Relaxed structures: Fm-3m Ar(110) on P3121 GeO2(10-10)

3 cells of Ar(110) on 2 of GeO2(10-10), with [001] along [1-210]; the film is strained by +2.9% and −4.8% in the plane and +2.4% along its normal. The learned potential PET-MAD placed the film on the substrate, for up to three pairs of terminations. DFT then relaxed up to 6 Å on each side of the interface, with the rest of the substrate held and the rest of the film rigid, and the same atoms of each slab alone.

The interface (Ar30Ge30O60), relaxed in r2SCAN+rVV10:
120
Lattice="4.9275 0 0 0 11.3015 0 0 0 53.76" pbc="T T F"
O 3.991 3.279 6.641
O 3.991 8.929 6.641
O 3.441 0.476 6.675
O 3.441 6.126 6.675
Ge 4.143 1.817 7.577
Ge 3.369 4.616 7.563
Ge 4.143 7.468 7.577
Ge 3.369 10.267 7.563
O 0.864 1.375 7.926
O 0.864 7.026 7.926
O 1.721 4.321 8.055
O 1.721 9.972 8.055
Ge 0.915 5.577 8.941
Ge 0.915 11.227 8.941
O 3.461 2.227 9.116
O 4.221 4.967 9.096
O 3.461 7.878 9.116
O 4.221 10.618 9.096
O 1.617 0.401 10.447
O 1.617 6.052 10.447
Ge 2.655 1.804 10.598
Ge 2.655 7.455 10.598
O 1.708 3.222 10.945
O 1.708 8.873 10.945
O 3.76 1.395 11.9
O 3.76 7.046 11.9
O 4.369 4.255 12.252
O 4.369 9.906 12.252
Ge 1.1 3.767 12.486
Ge 1.1 9.418 12.486
Ge 3.564 0 12.943
Ge 3.564 5.651 12.943
O 1.905 5.162 13.177
O 1.905 10.813 13.177
O 1.296 2.372 13.529
O 1.296 8.023 13.529
O 4.19 0.488 14.496
O 4.19 6.139 14.496
Ge 0.264 1.884 14.848
Ge 0.264 7.534 14.848
O 4.19 3.279 15.2
O 4.19 8.93 15.2
O 1.296 1.395 16.168
O 1.296 7.046 16.168
O 1.905 4.255 16.519
O 1.905 9.906 16.519
Ge 3.564 3.767 16.753
Ge 3.564 9.418 16.753
Ge 1.1 0 17.21
Ge 1.1 5.651 17.21
O 4.369 5.162 17.444
O 4.369 10.813 17.444
O 3.76 2.372 17.796
O 3.76 8.023 17.796
O 1.726 0.488 18.764
O 1.726 6.139 18.764
Ge 2.727 1.884 19.116
Ge 2.727 7.534 19.116
O 1.726 3.279 19.467
O 1.726 8.93 19.467
O 3.76 1.395 20.435
O 3.76 7.046 20.435
O 4.369 4.255 20.787
O 4.369 9.906 20.787
Ge 1.1 3.767 21.021
Ge 1.1 9.418 21.021
Ge 3.569 0.017 21.471
Ge 3.571 5.657 21.487
O 1.917 5.146 21.722
O 1.919 10.804 21.696
O 1.389 2.25 21.866
O 1.219 8.096 22.165
O 4.122 0.652 23
O 4.189 6.116 23.047
Ge 0.585 1.686 23.295
Ge 0.335 7.416 23.518
O 0.284 3.243 24.042
O 4.264 8.706 24.216
O 1.516 0.61 24.318
O 1.603 6.679 24.456
O 3.52 4.447 25.723
Ge 3.364 9.04 25.718
Ge 0.774 0.064 25.81
Ge 0.138 3.543 25.769
Ge 2.425 5.845 25.783
O 1.785 9.821 25.946
O 4.249 10.509 26.311
O 0.32 1.831 26.43
O 3.216 7.355 26.429
O 1.112 4.848 26.491
Ar 0.846 7.611 28.757
Ar 2.341 3.229 29.124
Ar 2.248 10.927 29.211
Ar 4.533 5.241 31.22
Ar 4.684 1.502 31.292
Ar 4.441 9.132 31.621
Ar 2.088 3.406 33.322
Ar 2.012 7.108 33.346
Ar 2.042 10.999 33.456
Ar 4.508 1.52 35.281
Ar 4.508 5.287 35.281
Ar 4.508 9.055 35.281
Ar 2.045 3.404 37.155
Ar 2.045 7.171 37.155
Ar 2.045 10.938 37.155
Ar 4.508 1.52 39.029
Ar 4.508 5.287 39.029
Ar 4.508 9.055 39.029
Ar 2.045 3.404 40.903
Ar 2.045 7.171 40.903
Ar 2.045 10.938 40.903
Ar 4.479 1.501 42.928
Ar 4.479 5.268 42.928
Ar 4.479 9.036 42.928
Ar 2.01 3.366 44.871
Ar 2.01 7.133 44.871
Ar 2.01 10.9 44.871
Ar 4.476 1.489 46.856
Ar 4.476 5.257 46.856
Ar 4.476 9.024 46.856

The strained slab of Fm-3m Ar(110) alone (Ar30), relaxed in r2SCAN+rVV10:
30
Lattice="4.9275 0 0 0 11.3015 0 0 0 30.72" pbc="T T F"
Ar 1.992 3.442 6.591
Ar 2.002 7.202 6.602
Ar 1.998 10.972 6.598
Ar 4.478 1.543 8.573
Ar 4.476 5.31 8.571
Ar 4.471 9.078 8.568
Ar 2.028 3.456 10.518
Ar 2.029 7.224 10.522
Ar 2.026 10.979 10.526
Ar 4.512 1.599 12.554
Ar 4.512 5.366 12.554
Ar 4.512 9.133 12.554
Ar 2.049 3.482 14.428
Ar 2.049 7.25 14.428
Ar 2.049 11.017 14.428
Ar 4.512 1.599 16.302
Ar 4.512 5.366 16.302
Ar 4.512 9.133 16.302
Ar 2.049 3.482 18.176
Ar 2.049 7.25 18.176
Ar 2.049 11.017 18.176
Ar 4.483 1.58 20.201
Ar 4.483 5.347 20.201
Ar 4.483 9.114 20.201
Ar 2.014 3.444 22.144
Ar 2.014 7.211 22.144
Ar 2.014 10.978 22.144
Ar 4.48 1.568 24.129
Ar 4.48 5.335 24.129
Ar 4.48 9.102 24.129

The interface (Ar30Ge30O60), relaxed in r2SCAN+rVV10:
120
Lattice="4.9275 0 0 0 11.3015 0 0 0 53.76" pbc="T T F"
O 1.282 1.756 6.846
O 1.282 7.407 6.846
O 1.879 4.441 7.25
O 1.879 10.092 7.25
Ge 1.12 0.377 7.727
Ge 1.12 6.028 7.727
Ge 3.36 4.082 7.987
Ge 3.36 9.733 7.987
O 4.401 5.41 8.1
O 4.401 11.06 8.1
O 3.791 2.586 8.68
O 3.791 8.236 8.68
O 1.827 0.457 9.403
O 1.827 6.108 9.403
Ge 2.71 1.862 9.898
Ge 2.71 7.513 9.898
O 1.727 3.269 10.262
O 1.727 8.92 10.262
O 3.753 1.383 11.208
O 3.753 7.033 11.208
O 4.374 4.265 11.565
O 4.374 9.915 11.565
Ge 1.099 3.767 11.813
Ge 1.099 9.418 11.813
Ge 3.564 0 12.263
Ge 3.564 5.651 12.263
O 1.905 5.162 12.497
O 1.905 10.813 12.497
O 1.296 2.372 12.849
O 1.296 8.023 12.849
O 4.19 0.488 13.817
O 4.19 6.139 13.817
Ge 0.264 1.884 14.168
Ge 0.264 7.534 14.168
O 4.19 3.279 14.52
O 4.19 8.93 14.52
O 1.296 1.395 15.488
O 1.296 7.046 15.488
O 1.905 4.255 15.839
O 1.905 9.906 15.839
Ge 3.564 3.767 16.074
Ge 3.564 9.418 16.074
Ge 1.1 0 16.53
Ge 1.1 5.651 16.53
O 4.369 5.162 16.765
O 4.369 10.813 16.765
O 3.76 2.372 17.116
O 3.76 8.023 17.116
O 1.726 0.488 18.084
O 1.726 6.139 18.084
Ge 2.727 1.884 18.436
Ge 2.727 7.534 18.436
O 1.726 3.279 18.788
O 1.726 8.93 18.788
O 3.76 1.395 19.755
O 3.76 7.046 19.755
O 4.369 4.255 20.107
O 4.369 9.906 20.107
Ge 1.1 3.767 20.341
Ge 1.1 9.418 20.341
Ge 3.564 0 20.798
Ge 3.564 5.651 20.798
O 1.905 5.162 21.032
O 1.905 10.813 21.032
O 1.296 2.372 21.384
O 1.296 8.023 21.384
O 4.18 0.516 22.347
O 4.181 6.165 22.347
Ge 0.198 1.944 22.682
Ge 0.199 7.593 22.683
O 4.081 3.358 22.829
O 4.077 9.005 22.823
O 1.023 1.563 24.151
O 1.774 4.447 24.197
O 1.016 7.212 24.157
O 1.764 10.093 24.178
Ge 3.403 3.843 24.347
Ge 3.392 9.49 24.337
O 4.197 10.739 25.247
O 4.209 5.088 25.26
O 3.367 2.39 25.363
O 3.358 8.043 25.359
Ge 1.712 1.952 25.718
Ge 0.927 4.793 25.721
Ge 1.705 7.605 25.723
Ge 0.917 10.446 25.701
O 1.539 0.479 26.625
O 1.027 3.289 26.621
O 1.54 6.136 26.643
O 1.019 8.95 26.614
Ar 3.887 0.544 28.912
Ar 3.755 4.332 28.892
Ar 3.757 7.969 28.944
Ar 1.356 2.421 30.782
Ar 1.356 9.935 30.752
Ar 1.31 6.153 30.864
Ar 3.814 9.815 33.346
Ar 3.812 2.288 33.364
Ar 3.793 6.055 33.413
Ar 1.347 0.407 35.277
Ar 1.347 4.174 35.277
Ar 1.347 7.941 35.277
Ar 3.81 2.29 37.151
Ar 3.81 6.058 37.151
Ar 3.81 9.825 37.151
Ar 1.347 0.407 39.025
Ar 1.347 4.174 39.025
Ar 1.347 7.941 39.025
Ar 3.81 2.29 40.899
Ar 3.81 6.058 40.899
Ar 3.81 9.825 40.899
Ar 1.317 0.388 42.924
Ar 1.317 4.155 42.924
Ar 1.317 7.922 42.924
Ar 3.776 2.252 44.867
Ar 3.776 6.019 44.867
Ar 3.776 9.786 44.867
Ar 1.314 0.376 46.852
Ar 1.314 4.143 46.852
Ar 1.314 7.91 46.852
